Relaxed structures: AlGaTe2

Biaxial strain was applied to AlGaTe2 in the (001) plane. Positive strain is tensile. Indices refer to the conventional cell of the ordered crystal (Cm). On the hexagonal axes of the simpler crystal in which Al and Ga aren't told apart, (001) is of the type {0001}. The atoms and the rest of the lattice relaxed, so that the only stress is the imposed one.

AlGaTe2 (Cm), -3% biaxial strain in the (001) plane, relaxed in HSE06+D3 (VASP):
{"group": "Cm", "cell": {"a": 6.872, "b": 11.903, "c": 9.078, "beta": 104.65}, "sites": [["Al", "2a", 0.1154, 0.5, 0.8469], ["Al", "4b", 0.216, 0.1667, 0.1472], ["Ga", "2a", 0.21, 0.5, 0.1295], ["Ga", "4b", 0.1214, 0.1667, 0.865], ["Te", "2a", 0.4075, 0.5, 0.7101], ["Te", "2a", 0.4345, 0, 0.2898], ["Te", "4b", 0.4008, 0.1689, 0.71], ["Te", "4b", 0.4281, 0.3355, 0.2897]]}

AlGaTe2 (Cm), -3% biaxial strain in the (001) plane, relaxed in rVV10 (our DFT code):
{"group": "Cm", "cell": {"a": 7.01, "b": 12.14, "c": 8.942, "beta": 105.16}, "sites": [["Al", "2a", 0.2205, 0.5, 0.1611], ["Al", "4b", 0.1155, 0.1667, 0.8469], ["Ga", "2a", 0.1237, 0.5, 0.8709], ["Ga", "4b", 0.2121, 0.1667, 0.1364], ["Te", "2a", 0.396, 0.5, 0.7015], ["Te", "2a", 0.4281, 0, 0.2986], ["Te", "4b", 0.4027, 0.1644, 0.7018], ["Te", "4b", 0.4355, 0.3309, 0.299]]}

AlGaTe2 (Cm), -3% biaxial strain in the (001) plane, relaxed in r2SCAN+D3(BJ) (our DFT code):
{"group": "Cm", "cell": {"a": 6.873, "b": 11.904, "c": 8.96, "beta": 104.83}, "sites": [["Al", "2a", 0.1148, 0.5, 0.845], ["Al", "4b", 0.2163, 0.1667, 0.1487], ["Ga", "2a", 0.2098, 0.5, 0.1301], ["Ga", "4b", 0.1214, 0.1667, 0.8641], ["Te", "2a", 0.4073, 0.5, 0.7071], ["Te", "2a", 0.4358, 0, 0.2933], ["Te", "4b", 0.3997, 0.1692, 0.7067], ["Te", "4b", 0.4287, 0.3357, 0.2929]]}

AlGaTe2 (Cm), -1.5% biaxial strain in the (001) plane, relaxed in HSE06+D3 (VASP):
{"group": "Cm", "cell": {"a": 6.979, "b": 12.087, "c": 9.019, "beta": 104.96}, "sites": [["Al", "2a", 0.2184, 0.5, 0.1551], ["Al", "4b", 0.117, 0.1667, 0.8512], ["Ga", "2a", 0.1234, 0.5, 0.8702], ["Ga", "4b", 0.2119, 0.1667, 0.1357], ["Te", "2a", 0.3997, 0.5, 0.7115], ["Te", "2a", 0.4253, 0, 0.2887], ["Te", "4b", 0.4059, 0.1646, 0.7116], ["Te", "4b", 0.4318, 0.3311, 0.2888]]}

AlGaTe2 (Cm), -1.5% biaxial strain in the (001) plane, relaxed in rVV10 (our DFT code):
{"group": "Cm", "cell": {"a": 7.118, "b": 12.328, "c": 8.876, "beta": 105.52}, "sites": [["Al", "2a", 0.2212, 0.5, 0.1634], ["Al", "4b", 0.115, 0.1667, 0.845], ["Ga", "2a", 0.1235, 0.5, 0.8705], ["Ga", "4b", 0.2124, 0.1667, 0.1372], ["Te", "2a", 0.3966, 0.5, 0.7025], ["Te", "2a", 0.4281, 0, 0.2979], ["Te", "4b", 0.4029, 0.1646, 0.7025], ["Te", "4b", 0.4351, 0.331, 0.2981]]}

AlGaTe2 (Cm), -1.5% biaxial strain in the (001) plane, relaxed in r2SCAN+D3(BJ) (our DFT code):
{"group": "Cm", "cell": {"a": 6.979, "b": 12.088, "c": 8.901, "beta": 105.16}, "sites": [["Al", "2a", 0.1141, 0.5, 0.8428], ["Al", "4b", 0.2169, 0.1667, 0.1504], ["Ga", "2a", 0.21, 0.5, 0.1302], ["Ga", "4b", 0.1212, 0.1667, 0.8635], ["Te", "2a", 0.4076, 0.5, 0.7081], ["Te", "2a", 0.4354, 0, 0.292], ["Te", "4b", 0.4, 0.1692, 0.7078], ["Te", "4b", 0.4283, 0.3357, 0.2918]]}

AlGaTe2 (Cm), +1.5% biaxial strain in the (001) plane, relaxed in HSE06+D3 (VASP):
{"group": "Cm", "cell": {"a": 7.191, "b": 12.455, "c": 8.893, "beta": 105.69}, "sites": [["Al", "2a", 0.2197, 0.5, 0.1588], ["Al", "4b", 0.1159, 0.1667, 0.848], ["Ga", "2a", 0.1227, 0.5, 0.8689], ["Ga", "4b", 0.2127, 0.1666, 0.1374], ["Te", "2a", 0.4011, 0.5, 0.7139], ["Te", "2a", 0.4256, 0, 0.2867], ["Te", "4b", 0.4059, 0.165, 0.7138], ["Te", "4b", 0.431, 0.3315, 0.2866]]}

AlGaTe2 (Cm), +1.5% biaxial strain in the (001) plane, relaxed in rVV10 (our DFT code):
{"group": "Cm", "cell": {"a": 7.335, "b": 12.703, "c": 8.739, "beta": 106.25}, "sites": [["Al", "2a", 0.1106, 0.5, 0.8315], ["Al", "4b", 0.2196, 0.1667, 0.159], ["Ga", "2a", 0.2104, 0.5, 0.1304], ["Ga", "4b", 0.1203, 0.1666, 0.8611], ["Te", "2a", 0.405, 0.5, 0.7034], ["Te", "2a", 0.4351, 0, 0.2955], ["Te", "4b", 0.3993, 0.1685, 0.7036], ["Te", "4b", 0.4303, 0.3349, 0.2959]]}

AlGaTe2 (Cm), +1.5% biaxial strain in the (001) plane, relaxed in r2SCAN+D3(BJ) (our DFT code):
{"group": "Cm", "cell": {"a": 7.192, "b": 12.456, "c": 8.777, "beta": 105.86}, "sites": [["Al", "2a", 0.2206, 0.5, 0.1616], ["Al", "4b", 0.1153, 0.1667, 0.8461], ["Ga", "2a", 0.123, 0.5, 0.8691], ["Ga", "4b", 0.2126, 0.1667, 0.1379], ["Te", "2a", 0.3993, 0.5, 0.7105], ["Te", "2a", 0.4255, 0, 0.2898], ["Te", "4b", 0.4056, 0.1645, 0.7105], ["Te", "4b", 0.4323, 0.3311, 0.29]]}

AlGaTe2 (Cm), +3% biaxial strain in the (001) plane, relaxed in HSE06+D3 (VASP):
{"group": "Cm", "cell": {"a": 7.297, "b": 12.639, "c": 8.842, "beta": 106.02}, "sites": [["Al", "2a", 0.2202, 0.5, 0.1606], ["Al", "4b", 0.1154, 0.1667, 0.8465], ["Ga", "2a", 0.1226, 0.5, 0.8685], ["Ga", "4b", 0.2129, 0.1666, 0.1381], ["Te", "2a", 0.4022, 0.5, 0.7156], ["Te", "2a", 0.4256, 0, 0.2852], ["Te", "4b", 0.4062, 0.1653, 0.7154], ["Te", "4b", 0.4302, 0.3318, 0.285]]}

AlGaTe2 (Cm), +3% biaxial strain in the (001) plane, relaxed in rVV10 (our DFT code):
{"group": "Cm", "cell": {"a": 7.443, "b": 12.891, "c": 8.668, "beta": 106.63}, "sites": [["Al", "2a", 0.1098, 0.5, 0.8288], ["Al", "4b", 0.2202, 0.1668, 0.1612], ["Ga", "2a", 0.2107, 0.5, 0.131], ["Ga", "4b", 0.1199, 0.1666, 0.8602], ["Te", "2a", 0.4046, 0.5, 0.7041], ["Te", "2a", 0.4339, 0, 0.2945], ["Te", "4b", 0.3999, 0.1682, 0.7045], ["Te", "4b", 0.4304, 0.3346, 0.295]]}

AlGaTe2 (Cm), +3% biaxial strain in the (001) plane, relaxed in r2SCAN+D3(BJ) (our DFT code):
{"group": "Cm", "cell": {"a": 7.298, "b": 12.64, "c": 8.712, "beta": 106.22}, "sites": [["Al", "2a", 0.1121, 0.5, 0.8363], ["Al", "4b", 0.2186, 0.1667, 0.1557], ["Ga", "2a", 0.2106, 0.5, 0.1316], ["Ga", "4b", 0.1204, 0.1666, 0.8611], ["Te", "2a", 0.4077, 0.5, 0.7112], ["Te", "2a", 0.433, 0, 0.2883], ["Te", "4b", 0.4017, 0.1687, 0.7111], ["Te", "4b", 0.4277, 0.3352, 0.2883]]}

AlGaTe2 (Cm), +3% biaxial strain in the (001) plane, other dimensions held, relaxed in HSE06+D3 (VASP):
{"group": "Cm", "cell": {"a": 7.297, "b": 12.639, "c": 8.985, "beta": 105.73}, "sites": [["Al", "2a", 0.2193, 0.5, 0.1579], ["Al", "4b", 0.1164, 0.1667, 0.849], ["Ga", "2a", 0.1232, 0.5, 0.8704], ["Ga", "4b", 0.2121, 0.1666, 0.136], ["Te", "2a", 0.4039, 0.5, 0.7199], ["Te", "2a", 0.4241, 0, 0.2809], ["Te", "4b", 0.4077, 0.1654, 0.7196], ["Te", "4b", 0.4286, 0.3318, 0.2808]]}

AlGaTe2 (Cm), +3% biaxial strain in the (001) plane, other dimensions held, relaxed in rVV10 (our DFT code):
{"group": "Cm", "cell": {"a": 7.443, "b": 12.891, "c": 8.829, "beta": 106.33}, "sites": [["Al", "2a", 0.1107, 0.5, 0.8316], ["Al", "4b", 0.2194, 0.1668, 0.1585], ["Ga", "2a", 0.21, 0.5, 0.129], ["Ga", "4b", 0.1207, 0.1666, 0.8623], ["Te", "2a", 0.4058, 0.5, 0.7083], ["Te", "2a", 0.4325, 0, 0.2904], ["Te", "4b", 0.4013, 0.1682, 0.7086], ["Te", "4b", 0.4292, 0.3345, 0.2909]]}

AlGaTe2 (Cm), +3% biaxial strain in the (001) plane, other dimensions held, relaxed in r2SCAN+D3(BJ) (our DFT code):
{"group": "Cm", "cell": {"a": 7.298, "b": 12.64, "c": 8.86, "beta": 105.95}, "sites": [["Al", "2a", 0.113, 0.5, 0.839], ["Al", "4b", 0.2177, 0.1667, 0.1532], ["Ga", "2a", 0.21, 0.5, 0.1297], ["Ga", "4b", 0.1211, 0.1666, 0.8633], ["Te", "2a", 0.409, 0.5, 0.7154], ["Te", "2a", 0.4316, 0, 0.2841], ["Te", "4b", 0.4031, 0.1686, 0.7153], ["Te", "4b", 0.4263, 0.3351, 0.2842]]}
